Relaxed structures: P63/mmc WS2(0001) on Fm-3m PbTe(100)

12 cells of WS2(0001) on 5 of PbTe(100), with [11-20] along [001]; the film is strained by +2.7% and −1.1% in the plane and +0.3% along its normal. The learned potential PET-MAD placed the film on the substrate, for up to three pairs of terminations. DFT then relaxed up to 6 Å on each side of the interface, with the rest of the substrate held and the rest of the film rigid, and the same atoms of each slab alone.

The interface (35 Pb, 96 S, 35 Te and 48 W atoms), relaxed in r2SCAN+rVV10:
214
Lattice="4.6017 4.6017 0 -13.8051 9.2034 0 0 0 57.6" pbc="T T F"
Te -2.306 2.303 6.562
Te 2.296 2.303 6.562
Te -6.907 6.905 6.562
Te -2.306 6.905 6.562
Te -6.907 11.506 6.562
Pb -0.006 0.011 6.712
Pb -4.607 4.613 6.712
Pb -0.006 4.613 6.712
Pb -9.209 9.214 6.712
Pb -4.607 9.214 6.712
Pb -2.298 2.302 9.684
Pb 2.304 2.302 9.684
Pb -6.9 6.903 9.684
Pb -2.298 6.903 9.684
Pb -6.9 11.505 9.684
Te -4.602 4.597 9.783
Te 0 4.597 9.783
Te -9.204 9.199 9.783
Te -4.602 9.199 9.783
Te -9.204 13.801 9.783
Pb 0 0 13.077
Te -2.301 2.301 13.077
Te 2.301 2.301 13.077
Pb -4.602 4.602 13.077
Pb 0 4.602 13.077
Te -6.902 6.902 13.077
Te -2.301 6.902 13.077
Pb -9.203 9.203 13.077
Pb -4.602 9.203 13.077
Te -6.902 11.504 13.077
Te 0 0 16.331
Pb -2.301 2.301 16.331
Pb 2.301 2.301 16.331
Te -4.602 4.602 16.331
Te 0 4.602 16.331
Pb -6.902 6.902 16.331
Pb -2.301 6.902 16.331
Te -9.203 9.203 16.331
Te -4.602 9.203 16.331
Pb -6.902 11.504 16.331
Pb 0 0 19.584
Te -2.301 2.301 19.584
Te 2.301 2.301 19.584
Pb -4.602 4.602 19.584
Pb 0 4.602 19.584
Te -6.902 6.902 19.584
Te -2.301 6.902 19.584
Pb -9.203 9.203 19.584
Pb -4.602 9.203 19.584
Te -6.902 11.504 19.584
Pb -2.301 2.291 22.924
Te -4.602 4.595 22.89
Te -0.002 4.595 22.888
Pb -6.916 6.876 22.923
Pb -2.299 6.893 22.927
Te -9.194 9.207 22.88
Te -4.616 9.182 22.883
Pb -11.521 11.482 22.92
Pb -6.889 11.508 22.922
Te -9.219 13.785 22.878
Te -2.298 2.301 26.023
Te 2.261 2.265 26.016
Pb -4.591 4.583 25.98
Pb -0.009 4.577 25.978
Te -6.929 6.854 26.022
Te -2.291 6.899 26.028
Pb -9.197 9.186 25.967
Pb -4.6 9.174 25.971
Te -6.869 11.53 26.02
Pb -9.202 13.793 25.967
S 0.15 3.232 29.391
S -2.925 4.011 29.379
S -6 4.782 29.39
S 2.453 5.52 29.405
S -0.618 6.302 29.384
S -3.711 7.08 29.397
S -6.764 7.862 29.433
S -9.829 8.615 29.431
S -12.892 9.366 29.418
S -4.473 10.151 29.416
S -10.575 11.672 29.439
S -7.538 10.9 29.451
W -1.641 2.718 30.94
W -4.706 3.487 30.938
W -2.407 5.79 30.938
W 1.432 1.954 30.965
W 3.731 4.253 30.983
W 0.662 5.018 30.951
W -5.477 6.556 30.964
W -8.538 7.324 30.979
W -11.611 8.084 30.984
W -3.175 8.854 30.953
W -6.242 9.624 30.996
W -9.309 10.389 31.006
S 0.131 3.243 32.505
S -2.926 4.009 32.492
S -5.989 4.763 32.504
S 2.434 5.552 32.514
S -0.627 6.31 32.495
S -3.687 7.069 32.507
S -6.755 7.832 32.539
S -9.83 8.598 32.544
S -12.896 9.384 32.531
S -4.445 10.136 32.529
S -10.607 11.683 32.544
S -7.525 10.912 32.556
S 1.449 1.932 35.639
S -1.619 2.699 35.639
S -4.687 3.466 35.639
S 3.749 4.233 35.639
S 0.682 5 35.639
S -2.386 5.767 35.639
S -5.454 6.534 35.639
S -8.522 7.301 35.639
S -11.589 8.068 35.639
S -3.153 8.835 35.639
S -6.221 9.602 35.639
S -9.289 10.369 35.639
W 0.164 3.218 37.195
W -2.904 3.985 37.195
W -5.972 4.752 37.195
W 2.464 5.519 37.195
W -0.603 6.285 37.195
W -3.671 7.053 37.195
W -6.739 7.819 37.195
W -9.807 8.586 37.195
W -12.875 9.353 37.195
W -4.438 10.12 37.195
W -7.506 10.887 37.195
W -10.574 11.654 37.195
S 1.448 1.932 38.751
S -1.62 2.699 38.751
S -4.688 3.466 38.751
S 3.749 4.233 38.751
S 0.681 5 38.751
S -2.387 5.767 38.751
S -5.455 6.534 38.751
S -8.522 7.301 38.751
S -11.59 8.068 38.751
S -3.154 8.835 38.751
S -6.221 9.602 38.751
S -9.289 10.369 38.751
S 0.167 3.215 41.867
S -2.901 3.981 41.867
S -5.969 4.748 41.867
S 2.467 5.515 41.867
S -0.6 6.282 41.867
S -3.668 7.049 41.867
S -6.736 7.816 41.867
S -9.804 8.583 41.867
S -12.871 9.35 41.867
S -4.435 10.117 41.867
S -7.503 10.884 41.867
S -10.571 11.651 41.867
W 1.451 1.928 43.422
W -1.616 2.695 43.422
W -4.684 3.462 43.422
W 3.752 4.229 43.422
W 0.684 4.996 43.422
W -2.383 5.763 43.422
W -5.451 6.53 43.422
W -8.519 7.297 43.422
W -11.587 8.064 43.422
W -3.15 8.831 43.422
W -6.218 9.598 43.422
W -9.286 10.365 43.422
S 0.167 3.214 44.977
S -2.901 3.981 44.977
S -5.969 4.748 44.977
S 2.468 5.515 44.977
S -0.6 6.282 44.977
S -3.668 7.049 44.977
S -6.736 7.816 44.977
S -9.803 8.583 44.977
S -12.871 9.35 44.977
S -4.435 10.117 44.977
S -7.503 10.883 44.977
S -10.57 11.65 44.977
S 1.446 1.938 48.03
S -1.622 2.704 48.03
S -4.69 3.471 48.03
S 3.746 4.238 48.03
S 0.679 5.005 48.03
S -2.389 5.772 48.03
S -5.457 6.539 48.03
S -8.525 7.306 48.03
S -11.592 8.073 48.03
S -3.156 8.84 48.03
S -6.224 9.607 48.03
S -9.292 10.374 48.03
W 0.16 3.222 49.585
W -2.908 3.989 49.585
W -5.976 4.756 49.585
W 2.46 5.523 49.585
W -0.608 6.29 49.585
W -3.675 7.057 49.585
W -6.743 7.824 49.585
W -9.811 8.591 49.585
W -12.879 9.357 49.585
W -4.442 10.124 49.585
W -7.51 10.891 49.585
W -10.578 11.658 49.585
S 1.445 1.938 51.141
S -1.623 2.704 51.141
S -4.691 3.471 51.141
S 3.746 4.238 51.141
S 0.678 5.005 51.141
S -2.39 5.772 51.141
S -5.458 6.539 51.141
S -8.525 7.306 51.141
S -11.593 8.073 51.141
S -3.157 8.84 51.141
S -6.225 9.607 51.141
S -9.292 10.374 51.141

The strained slab of P63/mmc WS2(0001) alone (96 S and 48 W atoms), relaxed in r2SCAN+rVV10:
144
Lattice="4.6017 4.6017 0 -13.8051 9.2034 0 0 0 35.84" pbc="T T F"
S 0.146 3.235 7.087
S -2.923 4.004 7.088
S -5.989 4.769 7.087
S 2.445 5.537 7.087
S -0.621 6.304 7.087
S -3.688 7.07 7.088
S -6.757 7.837 7.087
S -9.824 8.605 7.088
S -12.892 9.371 7.087
S -4.457 10.139 7.087
S -7.524 10.905 7.088
S -10.592 11.672 7.088
W 1.429 1.95 8.642
W -1.639 2.717 8.642
W -4.707 3.484 8.642
W 3.73 4.251 8.642
W 0.662 5.018 8.642
W -2.406 5.785 8.643
W -5.474 6.552 8.642
W -8.541 7.319 8.642
W -11.609 8.085 8.642
W -3.173 8.853 8.642
W -6.241 9.62 8.642
W -9.309 10.387 8.643
S 0.144 3.237 10.197
S -2.924 4.004 10.197
S -5.991 4.772 10.197
S 2.445 5.539 10.197
S -0.623 6.306 10.197
S -3.691 7.073 10.198
S -6.758 7.839 10.197
S -9.827 8.606 10.197
S -12.895 9.373 10.197
S -4.458 10.14 10.198
S -7.525 10.907 10.198
S -10.594 11.675 10.197
S 1.416 1.958 13.252
S -1.652 2.725 13.252
S -4.72 3.492 13.252
S 3.717 4.259 13.252
S 0.649 5.026 13.252
S -2.419 5.793 13.252
S -5.487 6.56 13.252
S -8.555 7.327 13.252
S -11.622 8.094 13.252
S -3.186 8.861 13.252
S -6.254 9.628 13.252
S -9.322 10.395 13.252
W 0.131 3.244 14.807
W -2.937 4.011 14.807
W -6.005 4.777 14.807
W 2.432 5.545 14.807
W -0.636 6.311 14.807
W -3.704 7.078 14.807
W -6.772 7.845 14.807
W -9.84 8.612 14.807
W -12.908 9.379 14.807
W -4.471 10.146 14.807
W -7.539 10.913 14.807
W -10.607 11.68 14.807
S 1.415 1.958 16.363
S -1.653 2.725 16.363
S -4.721 3.492 16.363
S 3.716 4.259 16.363
S 0.648 5.026 16.363
S -2.42 5.793 16.363
S -5.487 6.56 16.363
S -8.555 7.327 16.363
S -11.623 8.094 16.363
S -3.187 8.861 16.363
S -6.254 9.628 16.363
S -9.322 10.395 16.363
S 0.134 3.24 19.48
S -2.934 4.007 19.48
S -6.002 4.774 19.48
S 2.434 5.541 19.48
S -0.633 6.308 19.48
S -3.701 7.075 19.48
S -6.769 7.842 19.48
S -9.837 8.609 19.48
S -12.904 9.376 19.48
S -4.468 10.143 19.48
S -7.536 10.91 19.48
S -10.604 11.677 19.48
W 1.418 1.954 21.035
W -1.649 2.721 21.035
W -4.717 3.488 21.035
W 3.719 4.255 21.035
W 0.651 5.022 21.035
W -2.416 5.789 21.035
W -5.484 6.556 21.035
W -8.552 7.323 21.035
W -11.62 8.09 21.035
W -3.183 8.857 21.035
W -6.251 9.624 21.035
W -9.319 10.391 21.035
S 0.134 3.24 22.59
S -2.934 4.007 22.59
S -6.002 4.774 22.59
S 2.435 5.541 22.59
S -0.633 6.308 22.59
S -3.701 7.075 22.59
S -6.769 7.842 22.59
S -9.836 8.608 22.59
S -12.904 9.376 22.59
S -4.468 10.142 22.59
S -7.535 10.909 22.59
S -10.603 11.676 22.59
S 1.413 1.963 25.643
S -1.655 2.73 25.643
S -4.723 3.497 25.643
S 3.713 4.264 25.643
S 0.646 5.031 25.643
S -2.422 5.798 25.643
S -5.49 6.565 25.643
S -8.558 7.332 25.643
S -11.625 8.099 25.643
S -3.189 8.866 25.643
S -6.257 9.633 25.643
S -9.325 10.4 25.643
W 0.127 3.248 27.198
W -2.941 4.015 27.198
W -6.009 4.782 27.198
W 2.427 5.549 27.198
W -0.64 6.316 27.198
W -3.708 7.083 27.198
W -6.776 7.849 27.198
W -9.844 8.616 27.198
W -12.911 9.383 27.198
W -4.475 10.15 27.198
W -7.543 10.917 27.198
W -10.611 11.684 27.198
S 1.412 1.963 28.753
S -1.656 2.73 28.753
S -4.724 3.497 28.753
S 3.713 4.264 28.753
S 0.645 5.031 28.753
S -2.423 5.798 28.753
S -5.49 6.565 28.753
S -8.558 7.332 28.753
S -11.626 8.099 28.753
S -3.19 8.866 28.753
S -6.257 9.633 28.753
S -9.325 10.4 28.753
